Relaxed structures from a DFT study of these cases, among others:
- the reaction GaCl* + F* + HCl(g) → GaCl2* + HF(g) at the added Ga atom (originally bonded to 6 F) on GaF3(01-12) with one added GaF3 unit
- the reaction GaCl2* + F* → GaFCl2(g) at the added Ga atom (originally bonded to 6 F) on GaF3(01-12) with one added GaF3 unit
- the reaction Ga* + 3 F* → GaF3(g) at the added Ga atom (originally bonded to 6 F) on GaF3(01-12) with one added GaF3 unit
- the reaction Ga* + 3 F* + 2 HCl(g) → GaFCl2(g) + 2 HF(g) at the added Ga atom (originally bonded to 6 F) on GaF3(01-12) with one added GaF3 unit
- the etch reaction GaF3(s) + 2 HCl(g) → GaFCl2(g) + 2 HF(g) of bulk GaF3 (R-3c)
- gaseous GaFCl2
- the reaction GaCl* + F* + SiCl4(g) → GaCl2* + SiFCl3(g) at the added Ga atom (originally bonded to 6 F) on GaF3(01-12) with one added GaF3 unit
- the reaction Ga* + 3 F* + 2 SiCl4(g) → GaFCl2(g) + 2 SiFCl3(g) at the added Ga atom (originally bonded to 6 F) on GaF3(01-12) with one added GaF3 unit

They can include metastable forms and reference structures, such as a clean host or a free molecule. Learned potentials proposed many of the starting structures, and made any amorphous part.

A slab (Cl2F145Ga49), relaxed in r2SCAN+rVV10 with the first 56 atoms held:
196
Lattice="14.2072 0 0 0.9766 14.1736 0 0 0 32.5" pbc="T T F"
F 6.819 0.623 6
F 13.922 0.623 6
F 3.511 4.167 6.001
F 10.614 4.166 6
F 7.306 7.71 6
F 14.411 7.71 6.001
F 3.999 11.253 6.001
F 11.103 11.253 6
F 2.131 0.551 7.268
F 9.235 0.551 7.268
F 4.355 1.89 7.332
F 11.459 1.89 7.331
F 5.927 4.095 7.269
F 13.031 4.095 7.268
F 1.047 5.433 7.332
F 8.151 5.433 7.331
F 2.62 7.638 7.269
F 9.723 7.638 7.268
F 4.843 8.977 7.332
F 11.947 8.977 7.331
F 6.415 11.182 7.269
F 13.519 11.181 7.269
F 1.536 12.52 7.332
F 8.639 12.52 7.331
Ga 0.254 0.226 7.605
Ga 7.357 0.226 7.605
Ga 4.05 3.77 7.606
Ga 11.153 3.77 7.605
Ga 0.742 7.313 7.606
Ga 7.846 7.313 7.605
Ga 4.538 10.857 7.606
Ga 11.642 10.857 7.605
Ga 3.792 0.278 8.02
Ga 10.896 0.278 8.02
Ga 0.484 3.821 8.02
Ga 7.588 3.821 8.02
Ga 4.28 7.365 8.02
Ga 11.384 7.365 8.02
Ga 0.973 10.908 8.02
Ga 8.076 10.908 8.02
F 7.137 2.047 8.249
F 14.241 2.047 8.249
F 2.252 3.317 8.225
F 9.355 3.317 8.225
F 3.829 5.591 8.25
F 10.933 5.591 8.249
F 6.048 6.86 8.226
F 13.151 6.86 8.225
F 7.626 9.134 8.249
F 14.729 9.134 8.25
F 2.74 10.403 8.226
F 9.844 10.403 8.225
F 4.318 12.678 8.249
F 11.421 12.678 8.249
F 6.536 13.947 8.225
F 13.639 13.947 8.225
F 4.574 3.444 9.465
F 11.669 3.446 9.465
F 1.249 6.995 9.482
F 8.357 6.997 9.468
F 5.067 10.532 9.461
F 12.143 10.561 9.496
F 1.747 14.072 9.466
F 8.851 14.085 9.468
F 3.411 0.877 9.71
F 10.525 0.868 9.715
F 7.216 4.426 9.71
F 14.324 4.401 9.715
F 3.937 7.968 9.713
F 11.013 7.98 9.697
F 7.713 11.517 9.71
F 14.79 11.516 9.7
F 2.953 11.511 10.819
F 5.758 0.889 10.854
F 12.87 0.883 10.874
F 1.012 2.216 10.896
F 8.114 2.25 10.877
F 2.466 4.405 10.862
F 9.565 4.438 10.869
F 4.846 5.776 10.876
F 11.917 5.778 10.858
F 6.274 7.995 10.902
F 13.375 7.957 10.936
F 1.516 9.309 10.879
F 8.601 9.339 10.877
F 10.06 11.538 10.915
F 5.294 12.87 10.877
F 12.401 12.87 10.922
Ga 0.46 0.446 11.224
Ga 7.562 0.476 11.221
Ga 4.272 4.008 11.219
Ga 11.37 4.009 11.222
Ga 8.069 7.56 11.228
Ga 4.748 11.091 11.213
Ga 0.988 7.522 11.265
Ga 11.861 11.096 11.288
Ga 11.61 7.557 11.445
Ga 1.208 11.086 11.437
Ga 4.019 0.469 11.477
Ga 11.118 0.475 11.49
Ga 0.722 3.99 11.487
Ga 7.821 4.025 11.478
Ga 4.533 7.551 11.487
Ga 8.306 11.117 11.482
F 2.213 0.033 11.824
F 9.305 0.062 11.834
F 3.736 2.295 11.844
F 10.82 2.308 11.832
F 6.017 3.59 11.832
F 13.114 3.574 11.824
F 0.427 5.801 11.846
F 7.516 5.852 11.842
F 2.756 7.068 11.792
F 9.802 7.12 11.792
F 4.218 9.382 11.843
F 11.297 9.374 11.82
F 13.628 10.649 11.83
F 6.494 10.685 11.821
F 0.916 12.914 11.835
F 7.995 12.946 11.837
F 0.093 1.025 13.027
F 7.166 1.127 12.984
F 3.903 4.641 12.991
F 11.01 4.644 13.001
F 0.77 8.068 13.031
F 7.817 8.196 13.033
F 4.364 11.735 12.984
F 11.566 11.674 13.081
F 4.545 0.123 13.242
F 11.656 0.177 13.242
F 1.266 3.612 13.238
F 8.358 3.685 13.238
F 5.081 7.226 13.248
F 11.926 7.163 13.227
F 8.825 10.789 13.235
F 1.825 10.858 13.18
F 2.425 0.954 14.425
F 9.529 1.093 14.414
F 13.392 4.516 14.421
F 1.69 5.899 14.447
F 8.685 6.009 14.421
F 12.284 9.46 14.358
F 6.721 11.683 14.417
F 13.897 11.799 14.416
F 4.834 2.431 14.481
F 11.939 2.455 14.486
F 6.266 4.567 14.463
F 3.006 8.174 14.467
F 5.338 9.538 14.495
F 9.09 13.118 14.484
Ga 0.624 0.709 14.741
Ga 7.738 0.739 14.679
Ga 4.463 4.236 14.684
Ga 11.592 4.258 14.693
Ga 4.926 11.32 14.674
Ga 1.254 7.677 14.848
Ga 8.283 7.781 14.754
Ga 12.09 11.305 14.852
F 1.975 13.054 14.904
F 13.705 7.065 14.973
F 14.836 9.501 14.994
Ga 1.398 11.244 15.003
Ga 4.24 0.667 15.087
Ga 11.309 0.712 15.092
Ga 0.996 4.218 15.078
Ga 8.082 4.25 15.08
Ga 11.976 7.729 15.065
Ga 4.779 7.763 15.106
F 10.106 8.057 15.094
Ga 8.52 11.349 15.084
F 6.097 0.283 15.391
F 13.176 0.296 15.429
F 2.841 3.75 15.403
F 9.936 3.835 15.379
F 4.31 5.913 15.444
F 6.631 7.304 15.389
F 8.041 9.485 15.402
F 3.241 10.85 15.354
F 10.333 10.893 15.36
F 11.809 13.078 15.38
F 0.532 2.377 15.487
F 7.6 2.412 15.454
F 11.485 5.916 15.539
F 4.766 12.976 15.451
F 12.736 10.849 16.55
F 3.825 1.211 16.687
F 10.942 1.304 16.691
F 0.593 4.805 16.669
F 7.759 4.881 16.67
F 4.485 8.327 16.727
F 12.476 8.365 16.746
F 8.106 11.886 16.689
F 1.017 11.059 16.813
Cl 1.315 7.911 17.15
Ga 13.938 9.607 17.341
Cl 13.66 9.851 19.408

A slab (Cl2F145Ga49), relaxed in r2SCAN+rVV10 with the first 56 atoms held:
196
Lattice="14.2072 0 0 0.9766 14.1736 0 0 0 32.5" pbc="T T F"
F 6.819 0.623 6
F 13.922 0.623 6
F 3.511 4.167 6.001
F 10.614 4.166 6
F 7.306 7.71 6
F 14.411 7.71 6.001
F 3.999 11.253 6.001
F 11.103 11.253 6
F 2.131 0.551 7.268
F 9.235 0.551 7.268
F 4.355 1.89 7.332
F 11.459 1.89 7.331
F 5.927 4.095 7.269
F 13.031 4.095 7.268
F 1.047 5.433 7.332
F 8.151 5.433 7.331
F 2.62 7.638 7.269
F 9.723 7.638 7.268
F 4.843 8.977 7.332
F 11.947 8.977 7.331
F 6.415 11.182 7.269
F 13.519 11.181 7.269
F 1.536 12.52 7.332
F 8.639 12.52 7.331
Ga 0.254 0.226 7.605
Ga 7.357 0.226 7.605
Ga 4.05 3.77 7.606
Ga 11.153 3.77 7.605
Ga 0.742 7.313 7.606
Ga 7.846 7.313 7.605
Ga 4.538 10.857 7.606
Ga 11.642 10.857 7.605
Ga 3.792 0.278 8.02
Ga 10.896 0.278 8.02
Ga 0.484 3.821 8.02
Ga 7.588 3.821 8.02
Ga 4.28 7.365 8.02
Ga 11.384 7.365 8.02
Ga 0.973 10.908 8.02
Ga 8.076 10.908 8.02
F 7.137 2.047 8.249
F 14.241 2.047 8.249
F 2.252 3.317 8.225
F 9.355 3.317 8.225
F 3.829 5.591 8.25
F 10.933 5.591 8.249
F 6.048 6.86 8.226
F 13.151 6.86 8.225
F 7.626 9.134 8.249
F 14.729 9.134 8.25
F 2.74 10.403 8.226
F 9.844 10.403 8.225
F 4.318 12.678 8.249
F 11.421 12.678 8.249
F 6.536 13.947 8.225
F 13.639 13.947 8.225
F 11.67 3.439 9.463
F 4.571 3.451 9.469
F 1.247 6.999 9.484
F 8.351 6.993 9.466
F 5.074 10.528 9.456
F 12.142 10.56 9.5
F 1.751 14.078 9.465
F 8.853 14.082 9.468
F 3.414 0.883 9.708
F 10.528 0.859 9.719
F 7.214 4.422 9.71
F 14.326 4.405 9.716
F 3.934 7.965 9.715
F 10.999 7.986 9.69
F 7.723 11.515 9.712
F 14.792 11.52 9.699
F 11.905 5.771 10.843
F 2.959 11.519 10.81
F 5.765 0.891 10.857
F 12.871 0.884 10.874
F 1.017 2.228 10.897
F 8.115 2.245 10.876
F 2.466 4.416 10.869
F 9.563 4.428 10.867
F 4.84 5.782 10.892
F 6.263 7.993 10.909
F 13.367 7.957 10.926
F 1.517 9.317 10.874
F 8.599 9.332 10.877
F 10.069 11.533 10.928
F 5.303 12.877 10.86
F 12.405 12.861 10.932
Ga 0.466 0.457 11.221
Ga 7.568 0.469 11.222
Ga 4.27 4.012 11.225
Ga 11.368 3.999 11.218
Ga 8.058 7.555 11.225
Ga 4.755 11.098 11.201
Ga 0.98 7.535 11.264
Ga 11.869 11.087 11.3
Ga 11.599 7.55 11.426
Ga 1.215 11.097 11.437
Ga 4.024 0.472 11.474
Ga 11.125 0.464 11.496
Ga 0.722 4.002 11.492
Ga 7.818 4.019 11.478
Ga 4.521 7.558 11.496
Ga 8.315 11.109 11.485
F 2.217 0.04 11.824
F 9.311 0.056 11.839
F 3.735 2.298 11.844
F 10.827 2.295 11.836
F 6.014 3.588 11.834
F 13.115 3.578 11.823
F 7.511 5.845 11.841
F 2.744 7.081 11.803
F 9.791 7.116 11.785
F 4.216 9.393 11.84
F 11.299 9.362 11.823
F 13.639 10.646 11.832
F 6.5 10.682 11.816
F 0.917 12.927 11.829
F 8.002 12.939 11.84
F 0.421 5.814 11.851
F 0.096 1.059 13.015
F 7.185 1.116 12.989
F 3.902 4.641 13.002
F 11.003 4.618 12.998
F 0.761 8.093 13.029
F 7.792 8.187 13.03
F 4.397 11.752 12.963
F 11.592 11.643 13.106
F 4.559 0.132 13.236
F 8.352 3.675 13.236
F 11.909 7.121 13.196
F 8.848 10.766 13.233
F 1.833 10.881 13.173
F 11.66 0.144 13.25
F 1.266 3.652 13.251
F 5.025 7.244 13.274
F 2.452 1.004 14.416
F 13.38 4.495 14.433
F 8.663 5.994 14.424
F 12.299 9.408 14.354
F 6.764 11.681 14.398
F 9.552 1.055 14.451
F 4.839 2.44 14.499
F 11.946 2.413 14.485
F 6.263 4.567 14.468
F 1.677 5.945 14.517
F 5.366 9.525 14.498
F 13.911 11.803 14.452
F 9.116 13.096 14.479
F 2.955 8.186 14.595
Ga 4.978 11.321 14.643
Ga 0.651 0.737 14.719
Ga 7.755 0.716 14.681
Ga 4.459 4.244 14.697
Ga 11.581 4.208 14.686
Ga 8.253 7.767 14.749
F 2.032 13.086 14.784
F 13.671 7.044 14.927
Ga 1.188 7.719 14.862
Ga 12.127 11.249 14.876
Ga 11.93 7.671 15.021
F 10.081 8.044 15.041
F 14.861 9.558 14.984
Ga 1.443 11.286 15.013
Ga 4.255 0.67 15.085
Ga 11.339 0.66 15.106
Ga 0.988 4.241 15.102
Ga 8.075 4.231 15.081
Ga 4.759 7.773 15.144
Ga 8.554 11.327 15.082
F 3.302 10.847 15.278
F 6.11 0.266 15.385
F 13.219 0.275 15.422
F 7.601 2.392 15.448
F 2.833 3.768 15.416
F 9.926 3.79 15.37
F 6.614 7.294 15.405
F 8.042 9.474 15.405
F 10.361 10.856 15.371
F 4.797 12.976 15.429
F 11.852 13.022 15.425
F 0.538 2.39 15.493
F 4.314 5.917 15.467
F 11.442 5.874 15.51
F 12.759 10.679 16.563
F 3.835 1.195 16.691
F 10.996 1.262 16.706
F 0.564 4.822 16.688
F 7.764 4.854 16.677
F 12.39 8.216 16.737
F 8.139 11.878 16.683
F 0.935 8.026 16.757
F 4.488 8.348 16.764
Cl 1.242 11.203 17.257
Ga 13.88 9.34 17.359
Cl 13.639 9.176 19.434

A slab (Cl2F145Ga49), relaxed in r2SCAN+rVV10 with the first 56 atoms held:
196
Lattice="14.2072 0 0 0.9766 14.1736 0 0 0 32.5" pbc="T T F"
F 6.819 0.623 6
F 13.922 0.623 6
F 3.511 4.167 6.001
F 10.614 4.166 6
F 7.306 7.71 6
F 14.411 7.71 6.001
F 3.999 11.253 6.001
F 11.103 11.253 6
F 2.131 0.551 7.268
F 9.235 0.551 7.268
F 4.355 1.89 7.332
F 11.459 1.89 7.331
F 5.927 4.095 7.269
F 13.031 4.095 7.268
F 1.047 5.433 7.332
F 8.151 5.433 7.331
F 2.62 7.638 7.269
F 9.723 7.638 7.268
F 4.843 8.977 7.332
F 11.947 8.977 7.331
F 6.415 11.182 7.269
F 13.519 11.181 7.269
F 1.536 12.52 7.332
F 8.639 12.52 7.331
Ga 0.254 0.226 7.605
Ga 7.357 0.226 7.605
Ga 4.05 3.77 7.606
Ga 11.153 3.77 7.605
Ga 0.742 7.313 7.606
Ga 7.846 7.313 7.605
Ga 4.538 10.857 7.606
Ga 11.642 10.857 7.605
Ga 3.792 0.278 8.02
Ga 10.896 0.278 8.02
Ga 0.484 3.821 8.02
Ga 7.588 3.821 8.02
Ga 4.28 7.365 8.02
Ga 11.384 7.365 8.02
Ga 0.973 10.908 8.02
Ga 8.076 10.908 8.02
F 7.137 2.047 8.249
F 14.241 2.047 8.249
F 2.252 3.317 8.225
F 9.355 3.317 8.225
F 3.829 5.591 8.25
F 10.933 5.591 8.249
F 6.048 6.86 8.226
F 13.151 6.86 8.225
F 7.626 9.134 8.249
F 14.729 9.134 8.25
F 2.74 10.403 8.226
F 9.844 10.403 8.225
F 4.318 12.678 8.249
F 11.421 12.678 8.249
F 6.536 13.947 8.225
F 13.639 13.947 8.225
F 4.568 3.449 9.468
F 11.675 3.443 9.463
F 1.267 6.983 9.462
F 8.362 6.991 9.465
F 5.068 10.533 9.462
F 12.14 10.561 9.5
F 1.756 14.075 9.465
F 8.853 14.081 9.468
F 3.418 0.879 9.71
F 10.526 0.865 9.715
F 7.212 4.42 9.71
F 14.32 4.419 9.712
F 3.908 7.966 9.711
F 11.012 7.958 9.71
F 7.721 11.51 9.714
F 14.8 11.534 9.695
F 1.517 9.322 10.84
F 2.961 11.522 10.827
F 5.766 0.891 10.86
F 12.877 0.877 10.858
F 1.014 2.239 10.881
F 8.114 2.243 10.877
F 2.46 4.428 10.863
F 9.561 4.429 10.857
F 4.807 5.789 10.879
F 11.916 5.776 10.863
F 6.255 7.974 10.863
F 13.365 7.963 10.856
F 8.605 9.33 10.875
F 10.068 11.527 10.928
F 5.3 12.876 10.876
F 12.408 12.863 10.925
Ga 0.47 0.462 11.216
Ga 7.572 0.467 11.223
Ga 4.264 4.012 11.22
Ga 11.366 4.007 11.215
Ga 0.958 7.553 11.211
Ga 8.062 7.555 11.219
Ga 4.759 11.099 11.212
Ga 11.869 11.088 11.3
Ga 1.217 11.097 11.431
Ga 4.027 0.476 11.479
Ga 11.129 0.468 11.486
Ga 0.716 4.014 11.482
Ga 7.821 4.017 11.481
Ga 11.619 7.546 11.479
Ga 4.514 7.563 11.481
Ga 8.316 11.105 11.488
F 2.219 0.051 11.828
F 9.317 0.055 11.836
F 3.73 2.303 11.843
F 10.833 2.3 11.829
F 6.01 3.597 11.829
F 13.116 3.592 11.826
F 0.429 5.844 11.84
F 7.522 5.844 11.836
F 2.705 7.144 11.83
F 9.806 7.124 11.819
F 4.218 9.394 11.836
F 11.319 9.362 11.842
F 13.645 10.644 11.81
F 6.499 10.684 11.823
F 0.938 12.919 11.848
F 8.005 12.935 11.839
F 0.101 1.087 12.993
F 7.192 1.107 12.989
F 3.895 4.648 12.991
F 10.998 4.64 12.983
F 0.601 8.2 12.98
F 7.684 8.183 12.987
F 4.377 11.736 12.987
F 11.601 11.656 13.095
F 4.555 0.132 13.24
F 11.691 0.173 13.233
F 1.254 3.666 13.237
F 8.353 3.678 13.238
F 5.034 7.23 13.245
F 12.165 7.169 13.222
F 1.824 10.74 13.167
F 8.831 10.756 13.238
F 2.462 1.015 14.444
F 9.568 1.058 14.436
F 13.382 4.575 14.448
F 1.552 5.982 14.447
F 10.063 8.102 14.419
F 12.456 9.469 14.382
F 6.761 11.658 14.436
F 13.949 11.691 14.396
F 4.846 2.441 14.485
F 11.972 2.452 14.474
F 6.266 4.569 14.454
F 8.643 5.983 14.481
F 2.951 8.12 14.485
F 5.319 9.535 14.487
F 9.127 13.083 14.482
F 2.042 13.069 14.576
Ga 0.663 0.723 14.688
Ga 7.774 0.701 14.677
Ga 4.468 4.242 14.68
Ga 11.575 4.244 14.675
Ga 1.153 7.773 14.671
Ga 8.267 7.784 14.677
Ga 4.969 11.333 14.672
Ga 12.138 11.26 14.873
Ga 1.479 11.284 14.965
Ga 4.274 0.679 15.095
Ga 11.365 0.691 15.087
Ga 0.97 4.235 15.091
Ga 8.073 4.221 15.099
Ga 4.765 7.761 15.109
Ga 11.87 7.774 15.068
Ga 8.572 11.306 15.096
F 10.382 10.851 15.347
F 13.245 0.249 15.398
F 6.123 0.255 15.377
F 7.608 2.374 15.439
F 2.823 3.789 15.369
F 9.928 3.79 15.368
F 4.304 5.915 15.443
F 11.423 5.914 15.426
F 6.615 7.329 15.367
F 13.738 7.338 15.389
F 8.091 9.45 15.435
F 0.994 9.491 15.391
F 3.293 10.9 15.375
F 4.797 12.995 15.442
F 11.884 13.052 15.367
F 0.516 2.388 15.452
F 12.754 10.879 16.614
F 3.875 1.223 16.699
F 11.032 1.284 16.689
F 0.632 4.817 16.695
F 7.706 4.783 16.704
F 4.406 8.34 16.711
F 11.48 8.296 16.68
F 1.121 11.773 16.719
F 8.16 11.867 16.692
Ga 13.984 11.224 17.984
Cl 14.628 9.384 18.738
Cl 13.412 12.997 18.928

A slab (Cl2F145Ga49), relaxed in r2SCAN+rVV10 with the first 56 atoms held:
196
Lattice="14.2072 0 0 0.9766 14.1736 0 0 0 32.5" pbc="T T F"
F 6.819 0.623 6
F 13.922 0.623 6
F 3.511 4.167 6.001
F 10.614 4.166 6
F 7.306 7.71 6
F 14.411 7.71 6.001
F 3.999 11.253 6.001
F 11.103 11.253 6
F 2.131 0.551 7.268
F 9.235 0.551 7.268
F 4.355 1.89 7.332
F 11.459 1.89 7.331
F 5.927 4.095 7.269
F 13.031 4.095 7.268
F 1.047 5.433 7.332
F 8.151 5.433 7.331
F 2.62 7.638 7.269
F 9.723 7.638 7.268
F 4.843 8.977 7.332
F 11.947 8.977 7.331
F 6.415 11.182 7.269
F 13.519 11.181 7.269
F 1.536 12.52 7.332
F 8.639 12.52 7.331
Ga 0.254 0.226 7.605
Ga 7.357 0.226 7.605
Ga 4.05 3.77 7.606
Ga 11.153 3.77 7.605
Ga 0.742 7.313 7.606
Ga 7.846 7.313 7.605
Ga 4.538 10.857 7.606
Ga 11.642 10.857 7.605
Ga 3.792 0.278 8.02
Ga 10.896 0.278 8.02
Ga 0.484 3.821 8.02
Ga 7.588 3.821 8.02
Ga 4.28 7.365 8.02
Ga 11.384 7.365 8.02
Ga 0.973 10.908 8.02
Ga 8.076 10.908 8.02
F 7.137 2.047 8.249
F 14.241 2.047 8.249
F 2.252 3.317 8.225
F 9.355 3.317 8.225
F 3.829 5.591 8.25
F 10.933 5.591 8.249
F 6.048 6.86 8.226
F 13.151 6.86 8.225
F 7.626 9.134 8.249
F 14.729 9.134 8.25
F 2.74 10.403 8.226
F 9.844 10.403 8.225
F 4.318 12.678 8.249
F 11.421 12.678 8.249
F 6.536 13.947 8.225
F 13.639 13.947 8.225
F 4.574 3.445 9.465
F 11.669 3.446 9.466
F 1.249 6.995 9.482
F 8.358 6.997 9.468
F 5.067 10.532 9.461
F 12.143 10.562 9.496
F 1.747 14.073 9.466
F 8.851 14.085 9.468
F 3.411 0.877 9.709
F 10.525 0.868 9.714
F 7.216 4.426 9.71
F 14.323 4.401 9.715
F 3.937 7.969 9.713
F 11.013 7.98 9.697
F 7.713 11.517 9.71
F 14.79 11.516 9.699
F 2.953 11.511 10.819
F 5.758 0.89 10.853
F 12.87 0.884 10.874
F 1.012 2.217 10.897
F 8.114 2.251 10.877
F 2.466 4.406 10.862
F 9.565 4.439 10.869
F 4.846 5.777 10.876
F 11.916 5.779 10.858
F 6.274 7.996 10.901
F 13.375 7.958 10.935
F 1.516 9.31 10.879
F 8.601 9.34 10.877
F 10.06 11.538 10.914
F 5.295 12.871 10.876
F 12.401 12.87 10.922
Ga 0.461 0.447 11.223
Ga 7.562 0.477 11.221
Ga 4.272 4.009 11.218
Ga 11.37 4.01 11.222
Ga 8.069 7.561 11.227
Ga 4.748 11.092 11.212
Ga 0.988 7.523 11.264
Ga 11.861 11.097 11.287
Ga 11.611 7.557 11.445
Ga 1.208 11.087 11.437
Ga 4.02 0.469 11.477
Ga 11.118 0.475 11.49
Ga 0.722 3.991 11.486
Ga 7.821 4.026 11.478
Ga 4.533 7.551 11.486
Ga 8.306 11.117 11.481
F 2.213 0.034 11.824
F 9.305 0.063 11.834
F 3.736 2.296 11.843
F 10.82 2.308 11.832
F 6.017 3.591 11.832
F 13.114 3.575 11.825
F 0.427 5.801 11.846
F 7.517 5.852 11.842
F 2.756 7.068 11.792
F 9.802 7.121 11.793
F 4.218 9.383 11.842
F 11.297 9.374 11.82
F 13.629 10.649 11.829
F 6.494 10.685 11.821
F 0.916 12.915 11.834
F 7.995 12.946 11.837
F 0.092 1.026 13.026
F 7.166 1.127 12.985
F 3.903 4.642 12.991
F 11.009 4.644 13.001
F 0.769 8.067 13.03
F 7.817 8.197 13.032
F 4.364 11.735 12.984
F 11.566 11.674 13.08
F 4.546 0.124 13.241
F 11.655 0.179 13.242
F 1.265 3.613 13.238
F 8.359 3.686 13.238
F 5.08 7.227 13.248
F 11.928 7.163 13.227
F 8.825 10.79 13.235
F 1.826 10.861 13.179
F 2.425 0.954 14.422
F 9.528 1.094 14.414
F 13.392 4.517 14.424
F 1.69 5.901 14.448
F 8.687 6.009 14.42
F 12.287 9.461 14.358
F 6.721 11.685 14.417
F 13.897 11.799 14.416
F 4.834 2.432 14.48
F 11.938 2.456 14.491
F 6.267 4.568 14.461
F 3.007 8.173 14.469
F 5.337 9.539 14.494
F 9.088 13.119 14.488
Ga 0.624 0.71 14.741
Ga 7.737 0.74 14.679
Ga 4.464 4.237 14.683
Ga 11.591 4.259 14.693
Ga 4.927 11.32 14.674
Ga 1.254 7.679 14.847
Ga 8.284 7.781 14.753
Ga 12.09 11.304 14.851
F 1.975 13.055 14.906
F 13.705 7.067 14.975
F 14.84 9.502 14.99
Ga 1.398 11.245 15.003
Ga 4.238 0.669 15.086
Ga 11.308 0.711 15.092
Ga 0.996 4.219 15.079
Ga 8.083 4.251 15.079
Ga 11.976 7.731 15.064
Ga 4.779 7.763 15.106
F 10.107 8.059 15.09
Ga 8.519 11.348 15.085
F 6.096 0.286 15.393
F 13.175 0.298 15.427
F 2.842 3.751 15.402
F 9.937 3.837 15.38
F 4.311 5.914 15.445
F 6.632 7.303 15.387
F 8.04 9.485 15.402
F 3.241 10.851 15.354
F 10.333 10.893 15.359
F 4.765 12.977 15.45
F 11.807 13.077 15.376
F 0.533 2.378 15.488
F 7.6 2.414 15.453
F 11.484 5.919 15.538
F 12.735 10.853 16.55
F 3.821 1.213 16.685
F 10.938 1.291 16.694
F 0.596 4.806 16.67
F 7.759 4.882 16.669
F 4.49 8.328 16.728
F 12.473 8.369 16.746
F 8.103 11.88 16.69
F 1.015 11.059 16.813
Cl 1.311 7.915 17.152
Ga 13.934 9.611 17.345
Cl 13.655 9.854 19.411
